Relaxed structures: Fm-3m ZrN(100) on Fm-3m NbN(100)

1 cell of ZrN(100) on 1 of NbN(100), with [01-1] along [011]; the film is strained by −3.8% and −3.8% in the plane and +1.3% along its normal. The learned potential PET-MAD placed the film on the substrate, for up to three pairs of terminations. DFT then relaxed up to 6 Å on each side of the interface, with the rest of the substrate held and the rest of the film rigid, and the same atoms of each slab alone.

The interface (12 N, 6 Nb and 6 Zr atoms), relaxed in r2SCAN+rVV10:
24
Lattice="3.1143 0 0 0 3.1143 0 0 0 38.4" pbc="T T F"
N 0.008 0.002 6.58
Nb 1.563 1.558 6.855
Nb 0.001 0.001 8.778
N 1.558 1.559 8.965
N 0 0 11.131
Nb 1.557 1.557 11.131
Nb 0.132 2.669 13.179
N 1.681 1.151 13.437
N 0.089 2.814 15.46
Nb 1.644 1.267 15.632
Nb 0.136 2.639 17.682
N 1.692 1.083 17.824
Zr 1.689 1.087 20.014
N 0.133 2.642 20.053
N 1.69 1.08 22.331
Zr 0.133 2.637 22.419
Zr 1.689 1.077 24.697
N 0.132 2.635 24.697
N 1.689 1.077 27.016
Zr 0.132 2.635 27.016
Zr 1.688 1.076 29.316
N 0.133 2.633 29.354
Zr 0.133 2.634 31.538
N 1.692 1.078 31.777

The strained slab of Fm-3m ZrN(100) alone (6 N and 6 Zr atoms), relaxed in r2SCAN+rVV10:
12
Lattice="3.1143 0 0 0 3.1143 0 0 0 25.6" pbc="T T F"
N 0.027 2.814 6.896
Zr 1.584 1.257 7.104
N 1.584 1.257 9.337
Zr 0.027 2.814 9.32
Zr 1.584 1.257 11.64
N 0.027 2.814 11.64
N 1.584 1.257 13.96
Zr 0.027 2.814 13.96
Zr 1.582 1.256 16.26
N 0.027 2.813 16.298
Zr 0.027 2.814 18.481
N 1.586 1.258 18.721
